Relaxed point defects in TaW2Mo (Immm)

Each is one defect in a periodic cell, named by the atoms that it adds and removes. Nearby atoms may have rearranged, and its site needn't be the most stable one. Unless it was free, the lattice is the bulk crystal's, which may come from another functional.

Cu in place of one Ta atom (CuMo12Ta11W24), relaxed in r2SCAN:
48
Lattice="3.1894 8.9869 0 9.5682 0 0 0 4.4935 -9.0758" pbc="T T T"
Ta 3.173 4.497 -9.072
Mo 7.984 6.731 -9.075
Mo 7.972 11.231 -9.073
W 9.569 6.708 -6.873
W 9.571 11.237 -6.855
W 3.19 11.262 -6.868
W 1.58 4.49 -6.782
W 4.785 4.496 -6.773
W 7.989 4.494 -6.784
W 3.184 6.739 -6.847
W 6.386 6.729 -6.849
W 4.784 8.991 -6.767
W 7.974 8.983 -6.771
W 11.162 8.988 -6.771
W 6.376 11.248 -6.848
Mo 9.568 8.978 -4.558
Ta 1.593 2.246 -4.537
Ta 4.784 2.247 -4.538
Ta 7.975 2.247 -4.538
Mo 3.19 4.503 -4.518
Mo 6.377 4.492 -4.528
Mo 9.567 4.486 -4.535
Ta 1.595 6.74 -4.538
Ta 4.782 6.748 -4.532
Ta 7.975 6.733 -4.544
Mo 3.19 8.994 -4.541
Mo 6.381 8.989 -4.548
W 1.596 4.493 -2.305
W 4.784 4.498 -2.305
W 7.974 4.49 -2.308
W 4.769 8.986 -2.292
W 7.972 8.985 -2.303
W 11.178 8.99 -2.294
W 3.187 2.243 -2.221
W 6.382 2.233 -2.228
W 9.568 2.219 -2.207
W 9.574 6.741 -2.228
W 3.189 6.773 -2.203
W 6.372 6.752 -2.227
Cu 0 0 0
Mo 1.587 2.237 0
Mo 4.785 2.25 -0.003
Ta 3.19 4.511 0.001
Ta 6.379 4.493 0
Ta 9.567 4.476 -0.001
Mo 4.774 6.749 -0.001
Mo 11.171 6.75 0
Ta 9.585 8.983 -0.003

Cu in place of one W atom (CuMo12Ta12W23), relaxed in r2SCAN:
48
Lattice="3.1894 8.9869 0 9.5682 0 0 0 4.4935 -9.0758" pbc="T T T"
Ta 0.014 4.5 -9.052
Ta 3.184 4.495 -9.052
Ta 6.384 4.496 -9.07
Mo 1.6 6.739 -9.063
Mo 4.786 6.739 -9.068
Mo 7.982 6.732 -9.071
Ta 3.195 8.99 -9.074
Ta 6.384 8.991 -9.074
Mo 4.789 11.244 -9.061
Mo 7.974 11.246 -9.07
Mo 11.172 11.24 -9.072
W 3.195 6.742 -6.852
W 9.573 6.743 -6.853
W 3.196 11.238 -6.854
W 6.383 11.236 -6.855
Cu 1.601 4.497 -6.755
W 4.774 4.496 -6.758
W 7.993 4.497 -6.763
W 6.383 6.747 -6.848
W 4.791 9.003 -6.767
W 7.978 8.989 -6.77
W 11.166 8.976 -6.767
W 9.573 11.233 -6.845
Ta 1.601 2.282 -4.558
Ta 1.599 6.706 -4.561
Ta 4.786 2.259 -4.537
Ta 7.981 2.253 -4.543
Mo 3.207 4.495 -4.526
Mo 6.384 4.498 -4.536
Mo 9.561 4.495 -4.528
Ta 4.785 6.744 -4.537
Ta 7.985 6.734 -4.538
Mo 3.195 8.99 -4.54
Mo 6.381 8.993 -4.539
Mo 9.577 8.987 -4.539
W 1.599 4.492 -2.303
W 4.789 4.502 -2.297
W 7.979 4.494 -2.299
W 4.79 8.996 -2.3
W 7.982 8.991 -2.313
W 11.168 8.982 -2.321
W 3.193 2.244 -2.229
W 6.384 2.247 -2.23
W 9.574 2.245 -2.231
W 3.191 6.748 -2.23
W 9.577 6.743 -2.231
W 6.386 6.75 -2.228
Ta 9.574 4.496 -0.001

Cu in place of one Mo atom (CuMo11Ta12W24), relaxed in r2SCAN:
48
Lattice="3.1894 8.9869 0 9.5682 0 0 0 4.4935 -9.0758" pbc="T T T"
Ta 0.013 4.507 -9.075
Ta 3.19 4.505 -9.075
Ta 6.383 4.498 -9.073
Cu 1.6 6.743 -9.074
Mo 4.774 6.743 -9.072
Ta 3.187 8.979 -9.073
Ta 9.578 8.981 -9.073
Mo 7.979 11.237 -9.074
Mo 4.791 11.252 -9.072
W 9.579 6.741 -6.851
W 1.602 4.514 -6.778
W 4.785 4.507 -6.77
W 7.982 4.5 -6.774
W 3.191 6.743 -6.849
W 6.384 6.745 -6.836
W 4.786 8.987 -6.77
W 7.983 8.981 -6.771
W 11.168 8.969 -6.781
W 3.195 11.236 -6.848
W 6.384 11.237 -6.847
W 9.573 11.236 -6.848
Ta 11.167 11.231 -4.553
Ta 1.601 2.255 -4.54
Ta 4.791 2.251 -4.548
Mo 3.196 4.497 -4.536
Mo 6.384 4.496 -4.536
Mo 9.572 4.496 -4.536
Ta 1.599 6.738 -4.532
Ta 4.79 6.749 -4.519
Ta 7.977 6.742 -4.524
Mo 3.195 8.99 -4.536
Mo 6.385 8.993 -4.534
Mo 9.573 8.987 -4.538
W 1.598 4.479 -2.294
W 4.786 4.493 -2.298
W 7.983 4.486 -2.302
W 4.789 9.011 -2.291
W 7.974 8.999 -2.301
W 11.171 8.992 -2.302
W 6.384 2.248 -2.235
W 3.189 2.252 -2.221
W 9.577 2.25 -2.223
W 3.194 6.743 -2.224
W 6.384 6.744 -2.224
W 9.573 6.743 -2.226
Mo 7.994 2.249 0
Ta 6.385 4.495 0.001
Mo 11.166 6.727 0
